Relaxed structures: amorphous As37Se47S16

A learned potential made each cell by melting and quenching, and DFT then relaxed it at 0 K.

A cell of the glass, with its volume free (As36S16Se46), relaxed in r2SCAN+rVV10:
98
Lattice="14.0071 0 0 0 14.0071 0 0 0 14.0071" pbc="T T T"
Se 2.776 4.439 0.074
S 7.801 7.218 0.056
As 6.52 5.341 0.42
Se 8.587 12.925 0.434
Se 4.434 1.642 0.639
As 3.402 6.767 0.56
S 2.68 10.32 0.774
Se 5.158 13.355 0.838
As 2.033 1.484 1.043
As 5.91 9.933 1.101
Se 12.639 0.626 1.212
Se 2.141 13.028 1.346
S 10.141 2.819 1.36
Se 11.894 7.682 1.649
Se 13.351 10.586 1.562
Se 13.338 4.563 1.788
As 7.979 2.401 1.884
As 8.292 9.888 1.853
As 13.896 12.831 2.106
Se 1.704 7.178 2.173
Se 7.297 4.653 2.589
As 2.665 9.366 2.72
As 11.345 9.687 2.845
Se 5.038 8.657 2.901
As 12.044 5.876 3.307
Se 13.473 3.011 3.528
Se 8.496 8.146 3.55
Se 7.904 11.519 3.609
Se 8.761 1.63 4.038
Se 2.848 4.579 4.224
As 3.464 2.228 4.367
Se 13.643 13.385 4.381
As 6.605 0.69 4.562
S 13.777 6.401 4.747
Se 3.397 12.402 4.699
S 12.183 9.289 4.886
As 7.398 9.66 5.111
As 0.619 4.373 5.206
As 1.169 11.585 5.189
Se 5.519 2.536 5.633
As 10.803 10.957 5.622
Se 8.73 5.332 5.845
Se 2.068 1.566 6.192
As 10.751 4.044 6.245
Se 2.789 8.495 6.328
Se 7.294 13.285 6.438
Se 12.616 1.262 6.772
Se 9.084 9.822 6.832
As 3.38 13.58 6.812
Se 5.984 6.614 7.258
Se 11.053 6.053 7.503
As 3.52 6.524 7.528
Se 12.251 11.455 7.477
Se 1.379 12.386 7.459
As 7.748 3.901 7.588
S 9.631 2.612 7.66
As 11.161 13.593 7.744
S 4.943 10.676 7.98
Se 6.614 0.308 8.45
As 2.958 9.655 8.484
Se 13.199 5.825 8.601
As 1.884 3.632 8.771
As 12.947 2.09 9.104
Se 4.246 3.185 9.169
Se 11.057 8.785 9.409
S 1.096 1.586 9.451
S 3.505 7.66 9.469
Se 8.329 5.014 9.622
As 6.416 6.498 9.657
As 13.275 7.901 9.92
As 5.238 11.786 9.936
S 8.647 11.903 9.917
Se 12.193 13.923 9.908
Se 7.584 8.629 9.959
As 8.488 0.153 10.092
Se 3.204 13.102 10.249
Se 1.423 4.931 10.722
As 9.6 7.973 11.163
As 10.494 11.408 11.234
S 4.185 2.769 11.329
Se 4.325 10.085 11.454
Se 0.608 10.516 11.616
Se 10.509 3.01 11.699
Se 6.785 0.722 11.76
As 3.593 4.883 11.832
Se 12.925 7.312 12.215
As 2.697 11.7 12.191
Se 12.771 2.815 12.27
S 2.563 7.648 12.643
S 9.661 9.801 12.558
Se 10.228 13.28 12.816
As 13.34 0.516 12.893
S 1.463 1.333 12.855
As 6.624 12.689 12.992
S 7.649 3.863 13.127
As 0.673 8.75 13.311
S 6.325 8.473 13.382
As 9.811 4.293 13.641

A cell of the glass, with its volume free (As38S16Se48), relaxed in r2SCAN+rVV10:
102
Lattice="14.1263 0 0 0 14.1263 0 0 0 14.1263" pbc="T T T"
As 12.32 9.545 0.133
As 7.81 7.055 0.259
S 4.74 11.969 0.414
Se 12.223 7.158 0.623
Se 4.264 8.332 0.557
S 12.258 3.625 0.73
As 5.981 10.103 0.803
As 0.912 12.306 0.766
As 12.669 0.324 1.002
Se 9.053 1.83 1.031
Se 2.076 5.347 1.063
Se 0.865 0.515 1.63
As 4.258 2.359 1.623
Se 5.565 4.358 1.945
As 10.293 3.61 2.035
Se 9.472 9.649 1.962
Se 3.648 12.452 2.276
S 7.552 6.606 2.425
As 0.982 3.775 2.522
As 13.845 7.328 2.476
Se 14.045 11.022 2.596
Se 7.22 12.468 2.735
Se 10.623 12.907 3.053
As 9.545 7.541 3.225
As 9.24 0.765 3.27
S 5.335 1.38 3.351
Se 13.362 5.221 3.505
As 6.847 3.109 3.568
S 10.951 2.213 3.724
As 9.013 11.214 3.775
Se 3.148 7.165 3.872
Se 12.474 8.595 4.06
S 2.559 3.809 4.17
As 5.231 12.266 4.171
As 2.647 9.688 4.27
As 0.072 12.671 4.391
Se 5.085 9.887 4.531
As 2.266 1.619 4.716
Se 8.334 8.192 5.192
Se 14.054 1.724 5.395
S 6.084 4.229 5.379
Se 2.177 12.2 5.366
Se 10.993 5.593 5.74
Se 12.759 11.468 5.948
Se 6.979 0.889 5.981
As 2.292 6.7 6.046
As 12.818 7.199 6.013
Se 1.625 9.028 6.373
As 11.507 13.385 6.746
S 3.117 1.52 6.795
As 0.07 3.592 6.882
S 4.419 6.768 6.874
Se 9.373 12.248 6.941
As 9.564 7.111 6.983
As 6.6 2.951 7.172
Se 11.45 8.564 7.475
Se 8.963 3.29 7.64
Se 6.003 12.466 7.593
Se 2.248 3.194 7.938
As 7.899 13.907 7.98
Se 4.186 9.795 8.375
Se 12.554 2.74 8.486
As 0.108 0.075 8.714
Se 8.027 9.36 8.653
Se 1.661 12.307 8.851
Se 6.672 5.841 9.038
Se 0.101 5.931 8.99
As 4.257 6.104 8.995
As 11.942 5.013 9.11
Se 12.094 13.14 9.073
As 6.165 10.802 9.301
S 0.434 9.12 9.992
As 8.669 3.426 10.07
Se 3.91 8.29 10.118
S 9.577 6.882 10.16
As 7.472 7.713 10.365
Se 6.624 2.277 10.475
S 9.957 1.564 10.582
Se 4.027 0.154 10.818
Se 0.379 0.61 11.049
As 13.987 7.191 11.038
Se 7.38 12.96 10.964
As 2.009 12.937 11.138
As 13.674 10.58 11.446
Se 11.821 4.642 11.516
As 9.412 11.757 11.463
As 8.359 0.806 11.949
Se 3.423 3.655 12.036
S 11.69 9.534 12.041
Se 2.001 6.624 12.056
As 10.26 6.375 12.258
S 8.479 9.886 12.516
S 6.471 10.144 12.686
As 3.311 1.347 12.768
As 1.369 4.489 12.979
Se 8.477 5.009 13.225
Se 9.943 13.289 13.213
Se 12.221 1.975 13.428
Se 5.55 6.753 13.53
Se 0.545 9.707 13.525
S 13.109 12.738 13.719
Se 5.4 1.236 13.933

A cell of the glass, with its volume free (As36S16Se46), relaxed in r2SCAN+rVV10:
98
Lattice="14.0156 0 0 0 14.0156 0 0 0 14.0156" pbc="T T T"
Se 6.166 5.857 0.112
S 5.664 9.206 0.239
As 11.848 0.928 0.262
As 8.353 2.224 0.393
Se 4.906 2.533 0.917
Se 9.915 8.571 0.929
As 10.365 6.187 0.977
Se 13.518 12.588 0.985
As 13.945 6.056 1.134
As 4.673 10.935 1.348
S 6.474 12.276 1.689
S 12.548 2.294 1.908
As 5.159 4.674 1.971
As 0.948 8.254 2.001
Se 2.625 13.942 2.079
Se 9.315 0.867 2.168
Se 1.31 4.524 2.303
Se 3.157 7.467 2.57
Se 12.095 6.262 2.683
As 10.526 2.836 2.873
As 3.828 1.831 2.984
Se 7.007 9.171 3.116
Se 9.461 11.741 3.221
S 12.363 10.374 3.259
Se 6.969 4.139 3.535
Se 7.745 6.337 3.626
As 7.073 11.506 3.757
Se 5.803 0.831 3.905
Se 2.201 5.904 4.007
Se 1.687 10.857 3.983
As 1.12 13.781 4.014
As 10.371 9.738 4.188
S 0.835 2.045 4.498
As 6.101 7.797 4.882
Se 10.843 2.107 5.139
As 13.561 10.589 5.21
S 13.491 8.357 5.562
As 2.753 9.441 5.731
As 12.314 3.906 5.881
Se 10.721 5.737 6.006
Se 4.832 10.418 6.032
As 10.664 12.811 5.991
Se 2.549 13.592 5.954
Se 3.901 3.172 6.124
As 5.415 1.319 6.245
Se 8.323 13.36 6.362
As 1.868 1.865 6.479
Se 10.575 10.461 6.504
Se 7.305 2.783 6.577
S 7.46 8.014 6.686
As 13.057 0.754 7.388
As 0.424 8.177 7.637
Se 1.459 10.355 7.626
As 8.78 1.258 7.757
Se 4.032 7.213 7.832
Se 12.403 2.997 8.131
S 11.417 13.368 8.1
As 10.21 6.369 8.252
As 5.959 8.699 8.259
As 6.956 5.28 8.5
Se 9.151 4.398 9.168
Se 12.623 8.56 9.214
S 0.1 14.008 9.287
S 7.531 0.308 9.434
S 5.787 3.524 9.366
Se 2.173 4.941 9.432
Se 12.32 6.239 9.418
As 3.587 0.923 9.503
Se 5.199 11.733 9.48
S 1.377 1.322 10.12
Se 6.828 7.134 10.071
Se 8.521 10.814 10.074
S 3.365 12.754 10.115
As 3.524 6.837 10.178
S 2.04 8.567 10.489
Se 10.494 1.358 11.113
As 8.079 1.734 11.072
As 4.834 4.049 11.329
As 6.687 11.669 11.474
Se 1.1 4.651 11.586
Se 13.569 11.731 11.618
Se 4.217 1.698 11.686
As 10.125 10.065 11.677
Se 9.574 6.538 11.9
As 5.021 9.93 12.21
As 0.916 7.798 12.306
Se 6.916 4.274 12.573
S 2.265 6.016 12.847
Se 13.736 1.472 12.889
As 8.629 8.535 12.937
Se 10.58 2.767 12.981
Se 11.67 6.26 12.958
As 0.77 13.3 13.045
Se 7.646 0.389 13.074
S 10.367 11.701 13.25
Se 4.058 11.94 13.23
As 12.472 10.846 13.585
Se 1.644 9.39 14.006

A cell of the glass, with its volume free (As38S16Se48), relaxed in r2SCAN+rVV10:
102
Lattice="14.2049 0 0 0 14.2049 0 0 0 14.2049" pbc="T T T"
As 10.703 11.817 0.238
Se 13.676 14.188 0.184
Se 2.86 1.479 0.282
S 2.604 12.099 0.313
Se 4.67 7.858 0.418
As 10.674 9.325 0.822
Se 1.992 5.18 0.886
As 7.729 3.761 1.067
Se 6.613 0.417 1.263
Se 10.024 4.434 1.288
Se 0.702 8.722 1.291
Se 12.926 11.686 1.557
As 7.575 12.426 1.597
As 2.01 13.875 1.614
As 10.657 2.232 2.074
S 9.778 12.806 2.062
Se 8.877 9.127 2.454
S 4.772 3.325 2.8
As 4.323 7.492 2.802
Se 4.17 13.661 2.811
Se 12.702 3.087 3.104
Se 11.986 6.944 3.12
Se 1.505 5.093 3.235
S 6.342 6.409 3.212
Se 4.822 9.801 3.198
As 2.614 2.94 3.469
S 12.347 9.026 3.744
Se 13.26 0.059 3.753
Se 9.026 2.459 3.883
As 1.343 11.586 3.966
Se 5.664 4.64 4.339
As 10.309 9.862 4.291
As 9.971 6.303 4.391
As 8.402 0.195 4.481
Se 3.217 12.931 4.839
As 12.165 1.751 5.091
Se 13.643 12.361 5.201
Se 1.605 9.587 5.318
Se 6.41 1.011 5.543
As 3.996 9.955 5.497
S 9.839 8.167 5.698
S 7.328 11.718 5.736
As 1.429 1.138 5.899
Se 2.956 3.028 5.863
S 10.765 4.928 6.001
Se 14.066 5.825 5.984
As 6.795 8.132 6.067
Se 4.413 7.706 6.287
Se 10.008 14.089 6.29
As 5.87 13.18 6.79
Se 13.703 2.17 6.862
Se 7.422 6.032 7.079
Se 12.137 9.75 7.307
As 1.761 6.013 7.408
As 12.082 6.152 7.376
As 8.865 12.262 7.362
S 7.39 9.252 8.026
Se 1.979 0.135 8.086
S 4.076 0.644 8.516
Se 4.91 4.148 8.65
Se 1.425 8.128 8.609
Se 12.91 13.187 8.566
S 7.295 13.403 8.559
Se 12.09 4.165 8.827
As 13.584 10.865 8.915
As 10.472 9.858 9.077
Se 4.67 10.337 9.123
S 1.142 4.805 9.239
As 7.674 7.323 9.162
S 9.107 2.302 9.496
As 9.814 4.438 9.573
Se 10.066 7.529 9.618
As 3.692 2.442 9.874
As 3.215 11.888 10.3
As 1.137 6.697 10.52
S 12.107 10.334 10.606
As 6.46 11.038 10.568
As 6.094 4.415 10.757
S 13.098 7.085 10.84
Se 9.948 13.354 10.859
As 12.394 13.408 10.906
Se 12.426 1.628 10.96
As 10.045 1.52 11.409
Se 5.534 2.155 11.424
Se 1.415 14.057 11.472
Se 1.863 10.359 11.606
Se 4.289 5.746 11.77
S 6.312 9.053 11.798
Se 4.984 12.506 11.803
As 12.783 5.085 11.886
Se 10.383 4.722 11.961
Se 9.62 8.586 13.02
As 0.827 1.483 13.107
As 0.911 12.112 13.051
Se 7.418 5.396 13.527
Se 8.023 11.875 13.465
As 7.472 9.447 13.676
Se 8.05 1.646 14.034
As 5.016 5.526 14.048
As 0.69 6.829 13.959
As 13.514 10.101 14.137
Se 12.652 5.995 14.186

A cell of the glass, with its volume free (As36S16Se46), relaxed in r2SCAN+rVV10:
98
Lattice="14.0316 0 0 0 14.0316 0 0 0 14.0316" pbc="T T T"
Se 0.618 2.913 0.064
Se 2.95 2.915 0.326
S 8.412 4.403 0.28
As 9.469 8.177 0.441
As 0.313 11.129 0.427
As 6.064 13.971 0.494
As 8.846 11.756 0.847
Se 12.882 8.181 1.239
Se 5.791 6.272 1.288
As 2.922 13.099 1.276
Se 2.626 7.886 1.52
Se 0.547 13.194 1.633
Se 6.895 1.779 1.92
As 5.439 10.71 1.999
As 2.574 5.529 2.176
S 13.952 9.856 2.281
Se 7.31 12.127 2.694
Se 9.332 8.518 2.818
Se 0.281 5.233 2.886
Se 9.916 0.686 3.025
Se 3.795 11.97 3.244
Se 2.24 1.411 3.512
As 10.283 6.425 3.522
Se 11.332 11.712 3.518
Se 5.72 8.99 3.625
S 6.105 1.097 3.869
As 4.354 2.571 4.046
Se 11.969 0.348 4.204
As 9.622 2.659 4.479
Se 3.32 5.633 4.456
Se 12.264 7.247 4.695
S 11.842 2.653 4.754
As 0.989 6.157 5.027
S 0.651 11.722 5.041
As 12.711 10.603 5.206
As 1.97 9.86 5.397
As 6.565 10.359 5.421
As 9.717 12.129 5.375
As 2.527 0.271 5.666
Se 9.2 6.191 5.683
S 8.829 10.072 5.725
Se 4.024 2.045 6.384
S 3.67 10.994 6.445
Se 8.864 1.84 6.642
As 10.836 7.782 6.628
Se 0.651 4.405 6.659
Se 0.45 0.898 6.807
S 6.233 8.567 6.762
As 12.264 4.655 6.904
Se 11.514 11.744 6.993
Se 5.37 5.34 7.299
Se 2.823 7.659 7.36
Se 0.929 9.039 7.442
As 10.895 1.2 7.827
As 4.474 9.482 7.934
As 0.49 12.85 8.048
Se 12.023 6.624 8.333
As 6.873 3.911 8.532
Se 6.866 11.789 8.455
Se 11.828 3.237 8.803
Se 2.658 13.469 8.875
As 3.735 4.889 9.091
S 8.467 5.411 9.168
Se 8.882 8.693 9.749
Se 9.537 0.709 9.811
As 7.052 7.067 9.834
S 13.271 13.667 9.79
S 6.096 13.284 9.874
Se 2.917 11.403 9.985
Se 11.987 10.307 10.171
S 5.4 3.923 10.298
Se 3.433 7 10.371
As 7.921 10.777 10.428
Se 2.532 2.548 10.9
S 0.233 5.07 10.964
As 13.318 11.989 11.309
As 11.36 1.048 11.435
Se 5.814 9.995 11.372
As 4.771 12.154 11.377
As 0.268 2.901 11.637
Se 10.72 5.318 11.664
As 11.989 8.436 11.701
S 0.186 8.183 11.944
As 9.111 3.631 12.308
Se 7.292 7.043 12.252
Se 3.446 5.971 12.502
Se 5.599 1.399 12.59
Se 11.576 13.026 12.67
As 3.207 1.134 12.764
As 0.237 6.119 12.958
Se 10.329 1.921 13.425
As 6.434 5.041 13.355
S 7.812 13.148 13.369
Se 11.919 5.634 13.664
As 11.47 9.569 13.928
Se 2.673 11.078 13.914
As 4.401 7.719 13.952
S 8.006 9.855 13.97

A cell of the glass, with its volume free (As38S16Se48), relaxed in r2SCAN+rVV10:
102
Lattice="14.1431 0 0 0 14.1431 0 0 0 14.1431" pbc="T T T"
As 7.761 2.072 0.129
Se 13.982 7.046 0.333
Se 8.278 10.83 0.343
S 13.074 12.273 0.335
As 12.545 10.153 0.966
Se 8.543 0.13 1.29
Se 10.241 6.849 1.286
Se 12.73 4.201 1.643
Se 6.601 3.522 1.72
Se 6.281 8.572 1.684
As 10.359 4.497 1.879
Se 3.26 6.851 1.893
Se 0.063 0.918 1.973
Se 4.656 0.093 2.174
Se 2.732 3.179 2.22
As 6.674 10.879 2.185
Se 10.593 10.488 2.393
As 1.403 9.83 2.548
As 13.081 13.005 2.49
As 4.889 2.322 2.996
S 10.88 1.447 3.092
As 12.9 2.442 3.351
As 4.636 8.095 3.423
Se 0.976 12.047 3.42
As 2.386 5.217 3.485
As 12.687 7.954 3.47
Se 3.55 10.291 3.48
S 11.787 9.921 4.203
Se 8.058 10.42 4.202
Se 8.179 5.852 4.311
Se 0.735 8.382 4.395
Se 8.2 0.249 4.774
Se 4.37 4.919 4.78
As 8.161 3.52 4.964
Se 11.954 6.356 5.14
As 10.509 0.886 5.286
Se 5.408 12.48 5.266
As 2.713 0.304 5.416
As 9.742 7.283 5.513
S 0.537 0.911 5.551
As 7.738 12.192 5.803
Se 10.193 3.123 6.211
As 5.655 1.624 6.252
As 3.612 6.44 6.475
S 3.45 2.08 6.631
S 12.806 12.219 6.642
S 6.646 3.639 6.69
Se 14.115 4.104 6.727
Se 5.858 7.031 6.995
S 2.393 12.809 6.967
As 12.995 10.065 7.238
Se 3.486 9.785 7.296
S 9.435 6.258 7.481
As 4.442 12.002 7.479
As 0.466 1.885 7.593
S 0.459 7.252 7.756
Se 10.675 9.616 7.774
S 12.479 1.183 8.073
Se 7.112 9.851 8.271
Se 5.896 0.664 8.461
Se 3.28 5.1 8.464
As 8.232 1.166 8.588
As 11.139 7.344 8.608
Se 13.186 13.298 8.618
As 0.852 5.201 8.684
As 5.119 8.588 8.669
Se 9.326 13.148 8.723
As 1.313 8.489 9.463
Se 13.857 10.316 9.506
Se 11.16 4.362 9.899
Se 7.496 5.314 10.028
S 9.962 7.87 10.46
As 7.661 10.374 10.599
Se 3.151 13.396 10.596
As 10.396 0.048 10.693
S 6.278 12.204 10.825
Se 0.097 0.841 10.99
Se 8.397 1.403 11.012
S 0.312 7.195 11.11
Se 4.899 2.863 11.165
As 9.469 5.881 11.396
As 4.281 11.427 11.488
Se 12.752 4.124 11.602
Se 6.394 8.654 11.746
As 3.364 6.403 11.788
As 6.75 4.175 11.936
As 1.516 13.575 12.369
Se 12.685 1.95 12.473
Se 10.143 12.612 12.473
Se 1.942 4.66 12.688
As 0.628 8.652 12.83
Se 8.077 7.628 13.038
Se 3.002 8.439 13.09
S 11.515 9.413 13.232
Se 5.217 5.695 13.29
As 3.933 3.482 13.351
As 11.735 7.16 13.51
As 7.959 13.016 13.471
S 2.487 1.09 13.628
As 4.584 0.16 13.9
Se 9.758 3.392 13.924
Se 4.119 11.937 13.898
